Relaxed point defects in Sc11Nb3O24 (P1)

Each is one defect in a periodic cell, named by the atoms that it adds and removes. Nearby atoms may have rearranged, and its site needn't be the most stable one. Unless it was free, the lattice is the bulk crystal's, which may come from another functional.

Ge in place of one Sc atom (GeNb9O72Sc32, charge +1), loosely relaxed in r2SCAN:
114
Lattice="-5.4418 1.8751 7.3141 -7.893 5.6391 -7.2806 -10.2629 -7.5131 -0.0035" pbc="T T T"
Sc -10.889 3.088 -6.76
O -16.702 -0.429 -6.492
Ge -12.734 0.5 -5.971
O -9.108 3.762 -5.861
Sc -15.173 -1.677 -5.752
O -11.187 1.553 -5.29
Nb -7.423 3.03 -5.188
O -11.602 4.214 -5.136
O -13.612 1.909 -4.874
Sc -17.696 0.119 -4.711
O -13.55 -0.617 -4.649
Sc -9.818 5.284 -4.453
O -16.169 1.505 -4.267
O -8.316 1.492 -4.325
O -16.119 -1.121 -3.972
Sc -11.912 2.704 -3.67
O -7.749 4.058 -3.561
O -10.965 -0.954 -3.251
O -18.836 -0.943 -3.189
Sc -14.73 0.352 -3.238
Sc -6.878 0.376 -3.22
O -12.843 -3.222 -2.765
O -10.452 4.292 -2.722
O -18.269 1.625 -2.56
O -10.406 1.642 -2.592
Sc -16.844 -2.137 -2.352
Sc -8.997 -2.132 -2.365
O -12.96 1.117 -2.323
O -15.277 -3.674 -2.225
O -5.131 1.007 -2.207
O -12.897 3.854 -2.223
Sc -11.26 -4.538 -2.1
Sc -16.688 2.922 -2.06
Sc -8.845 2.979 -2.056
O -14.91 -1.177 -1.619
O -7.049 -1.178 -1.596
Nb -19.15 0.19 -1.581
Nb -11.288 0.187 -1.606
Nb -3.434 0.171 -1.595
O -15.487 1.393 -1.55
O -12.511 6.349 -1.567
O -7.664 1.424 -1.543
Nb -13.819 -2.713 -1.077
Nb -11.41 4.82 -1.075
O -9.792 -3.496 -0.974
O -17.5 -0.717 -0.919
O -9.642 -0.678 -0.941
O -15.264 3.972 -0.902
O -7.35 4.005 -0.935
Sc -13.759 2.462 -0.814
Sc -5.909 2.454 -0.815
O -4.409 -1.474 -0.715
O -12.284 -1.385 -0.748
O -20.163 -1.324 -0.627
O -12.331 -3.937 -0.344
O -9.908 3.615 -0.325
O -17.869 3.455 -0.175
Sc -10.254 -7.486 -0.008
Sc -15.716 -0.024 0.008
Sc -7.856 0.018 0.03
O -3.734 1.133 0.112
O -11.631 1.188 0.072
O -7.174 -3.575 0.194
O -19.354 1.31 0.172
O -14.895 -3.701 0.298
O -12.484 3.843 0.3
Sc -18.668 -2.491 0.509
Sc -10.835 -2.517 0.497
O -14.302 1.406 0.832
O -6.431 1.43 0.84
O -14.268 -1.254 1.036
O -6.434 -1.198 1.109
O -11.921 6.321 1.123
Sc -12.79 -5.078 1.332
Sc -10.409 2.474 1.331
O -11.333 -6.576 1.442
O -16.879 -1.779 1.404
O -9.052 -1.821 1.413
O -16.866 1.01 1.353
O -8.962 0.962 1.441
Sc -12.772 0.176 1.599
Sc -4.914 0.177 1.639
O -11.05 -3.994 1.985
O -8.665 3.547 2.007
Nb -15.236 -2.638 2.109
Nb -7.406 -2.632 2.062
O -19.401 -1.354 2.142
O -11.552 -1.391 2.127
Sc -15.264 1.992 2.597
Sc -7.439 2 2.601
O -13.59 -3.593 2.719
O -11.23 1.177 2.741
O -11.209 3.933 2.73
Sc -17.608 -0.354 2.834
Sc -9.801 -0.318 2.841
O -3.352 1.163 2.763
O -16.156 -4.129 2.976
O -13.742 0.758 3.353
O -5.888 0.782 3.38
Sc -11.808 -2.87 3.594
Sc -9.431 4.659 3.599
O -7.627 -1.658 3.74
O -15.581 -1.582 3.717
Sc -14.719 -5.274 4.096
O -8.551 0.881 4.097
O -10.386 -1.39 4.588
O -8.002 3.49 4.728
O -12.872 -1.785 5.011
Sc -6.581 -0.265 4.968
O -12.952 -4.603 5.119
O -15.512 -4.205 5.744
Nb -11.415 -0.832 6.215
O -7.216 1.164 6.392
Sc -13.773 -3.134 6.45

Ge in place of one Sc atom (GeNb9O72Sc32, charge -1), loosely relaxed in r2SCAN:
114
Lattice="-5.4418 1.8751 7.3141 -7.893 5.6391 -7.2806 -10.2629 -7.5131 -0.0035" pbc="T T T"
Sc -10.869 3.138 -6.791
O -16.726 -0.389 -6.454
Sc -12.852 0.6 -5.973
O -9.076 3.794 -5.878
Sc -15.21 -1.657 -5.682
O -11.092 1.664 -5.309
Nb -7.394 3.04 -5.195
O -11.592 4.262 -5.186
Sc -17.738 0.143 -4.683
Sc -9.872 0.141 -4.654
O -13.685 -0.695 -4.569
O -13.616 2.075 -4.588
Sc -9.82 5.31 -4.482
O -16.182 1.52 -4.285
O -8.314 1.529 -4.275
O -16.194 -1.083 -3.907
Sc -11.836 2.769 -3.708
O -7.669 4.037 -3.535
O -18.885 -0.957 -3.217
O -10.896 -1.04 -3.213
Sc -14.78 0.341 -3.177
Sc -6.872 0.379 -3.218
O -12.832 -3.236 -2.765
O -10.359 4.223 -2.808
O -18.288 1.611 -2.577
O -10.402 1.599 -2.589
Sc -9.013 -2.117 -2.357
O -12.932 0.785 -2.374
O -12.826 3.995 -2.352
Sc -16.836 -2.16 -2.316
O -15.264 -3.679 -2.234
O -5.114 1.044 -2.233
Sc -11.239 -4.553 -2.076
Sc -8.808 2.937 -2.107
Sc -16.721 2.96 -2.069
O -7.042 -1.18 -1.598
Nb -19.2 0.173 -1.59
Nb -11.32 0.186 -1.593
Nb -3.437 0.18 -1.605
O -14.942 -1.202 -1.548
O -15.602 1.373 -1.504
O -7.64 1.399 -1.53
O -12.522 6.369 -1.522
Nb -11.415 4.773 -1.173
Nb -13.792 -2.721 -1.088
O -9.749 -3.527 -0.941
O -9.637 -0.774 -0.9
O -17.556 -0.746 -0.896
O -15.249 3.997 -0.906
O -7.325 3.978 -0.909
Sc -5.88 2.447 -0.806
O -20.197 -1.387 -0.697
O -12.289 -1.432 -0.698
O -4.427 -1.407 -0.746
Ge -13.934 2.44 -0.72
O -12.307 -3.965 -0.358
O -9.882 3.559 -0.396
O -17.792 3.572 -0.335
Sc -10.255 -7.483 0.026
Sc -7.878 -0.007 0.022
Sc -15.779 -0.03 0.075
O -11.559 1.113 0.115
O -19.49 1.191 0.097
O -3.769 1.171 0.094
O -14.859 -3.69 0.303
O -7.017 -3.664 0.286
O -12.356 3.938 0.33
Sc -18.693 -2.493 0.476
Sc -10.798 -2.491 0.485
O -6.436 1.436 0.843
O -14.367 1.447 0.869
O -14.296 -1.2 1.108
O -6.437 -1.198 1.093
O -11.954 6.425 1.241
Sc -12.822 -5.043 1.32
Sc -10.42 2.495 1.293
O -11.366 -6.536 1.42
O -16.898 -1.79 1.424
O -9.042 -1.812 1.443
O -8.956 0.976 1.427
O -16.854 0.98 1.459
Sc -12.775 0.2 1.608
Sc -4.928 0.197 1.629
O -11.066 -3.967 1.985
O -8.67 3.55 1.984
Nb -15.249 -2.62 2.12
Nb -7.376 -2.604 2.132
O -19.43 -1.375 2.12
O -11.565 -1.373 2.119
Sc -7.452 2.01 2.589
O -13.591 -3.579 2.705
O -11.226 1.2 2.739
O -11.196 3.928 2.73
Sc -17.67 -0.301 2.842
Sc -9.804 -0.301 2.817
O -3.375 1.176 2.753
O -16.152 -4.143 2.963
O -13.728 0.788 3.363
O -5.905 0.792 3.375
Sc -11.821 -2.859 3.581
Sc -9.426 4.648 3.591
O -15.528 -1.644 3.763
O -7.674 -1.592 3.758
Sc -14.736 -5.275 4.102
O -8.577 0.917 4.083
O -10.411 -1.369 4.528
O -7.982 3.494 4.71
Sc -6.539 -0.258 4.978
O -12.978 -4.596 5.067
O -12.85 -1.795 5.061
O -15.5 -4.215 5.761
Nb -11.395 -0.842 6.196
O -7.225 1.178 6.396
Sc -13.733 -3.162 6.481

Ge in place of one Sc atom (GeNb9O72Sc32, atomic moments summing to 0.9 μB), loosely relaxed in r2SCAN:
114
Lattice="-5.4418 1.8751 7.3141 -7.893 5.6391 -7.2806 -10.2629 -7.5131 -0.0035" pbc="T T T"
Sc -10.862 3.163 -6.773
O -16.718 -0.495 -6.475
Sc -12.828 0.601 -5.963
O -9.08 3.822 -5.868
Sc -15.189 -1.715 -5.703
O -11.11 1.687 -5.284
Nb -7.434 2.988 -5.196
O -11.607 4.261 -5.165
Sc -17.717 0.107 -4.714
Sc -9.885 0.166 -4.682
O -13.619 -0.697 -4.539
O -13.633 2.034 -4.52
Sc -9.824 5.311 -4.434
O -16.172 1.486 -4.308
O -8.329 1.507 -4.294
O -16.145 -1.105 -3.955
Sc -11.853 2.814 -3.657
O -7.699 4.043 -3.591
O -18.824 -0.967 -3.208
O -11.011 -0.944 -3.218
Sc -14.706 0.396 -3.212
Sc -6.898 0.365 -3.206
O -12.829 -3.256 -2.79
O -10.472 4.262 -2.75
O -18.275 1.637 -2.566
O -10.427 1.597 -2.609
Sc -16.847 -2.109 -2.352
Sc -8.996 -2.14 -2.365
O -15.283 -3.656 -2.265
O -5.135 1.058 -2.239
Sc -11.228 -4.561 -2.099
Sc -16.763 2.972 -2.067
Sc -8.875 2.983 -2.077
O -13 3.745 -2.122
O -13.023 1.163 -1.968
O -14.89 -1.159 -1.596
O -7.063 -1.175 -1.609
Nb -19.172 0.162 -1.568
Nb -11.296 0.195 -1.554
Nb -3.46 0.196 -1.604
O -12.623 6.337 -1.619
O -7.671 1.43 -1.544
O -15.452 1.518 -1.547
Nb -13.793 -2.721 -1.143
O -17.448 -0.633 -0.955
O -7.357 4.023 -0.957
Nb -11.453 4.805 -0.978
O -9.751 -3.524 -0.948
O -9.634 -0.738 -0.932
Sc -5.923 2.493 -0.836
Ge -13.89 2.574 -0.824
O -15.183 3.948 -0.84
O -20.103 -1.4 -0.7
O -12.309 -1.406 -0.72
O -4.454 -1.38 -0.716
O -12.318 -3.942 -0.366
O -9.878 3.509 -0.338
O -17.779 3.598 -0.323
Sc -15.689 0.039 0
Sc -7.863 0.015 0.014
Sc -13.346 7.486 0.027
O -19.462 1.175 0.124
O -3.742 1.192 0.086
O -11.426 1.035 0.184
O -7.008 -3.692 0.305
O -14.89 -3.625 0.265
O -12.613 3.659 0.289
Sc -18.708 -2.552 0.513
Sc -10.825 -2.514 0.493
O -14.209 1.556 0.685
O -6.424 1.449 0.814
O -11.889 6.195 0.982
O -6.441 -1.222 1.079
O -14.337 -1.109 1.164
Sc -12.788 -5.057 1.321
Sc -10.384 2.446 1.337
O -11.349 -6.563 1.425
O -16.915 -1.834 1.394
O -9.047 -1.843 1.429
O -16.766 0.982 1.436
O -8.919 0.943 1.464
Sc -12.75 0.199 1.607
Sc -4.913 0.196 1.587
O -11.051 -3.984 1.987
O -8.661 3.524 2.021
Nb -15.252 -2.61 2.097
Nb -7.395 -2.618 2.124
O -19.419 -1.394 2.13
O -11.564 -1.384 2.121
Sc -7.422 1.999 2.596
O -13.585 -3.551 2.662
O -3.368 1.183 2.741
O -11.205 3.934 2.686
Sc -17.615 -0.336 2.82
Sc -9.791 -0.325 2.837
O -11.221 1.177 2.792
O -16.136 -4.129 3.008
O -5.906 0.743 3.328
O -13.78 0.79 3.329
Sc -11.831 -2.878 3.595
Sc -9.434 4.64 3.596
O -15.584 -1.581 3.733
O -7.716 -1.605 3.762
Sc -14.732 -5.312 4.115
O -8.548 0.909 4.1
O -10.43 -1.346 4.554
O -7.99 3.494 4.731
Sc -6.584 -0.23 4.955
O -12.954 -4.588 5.059
O -12.861 -1.792 5.077
O -15.499 -4.222 5.767
Nb -11.404 -0.83 6.224
O -7.275 1.13 6.415
Sc -13.74 -3.187 6.486
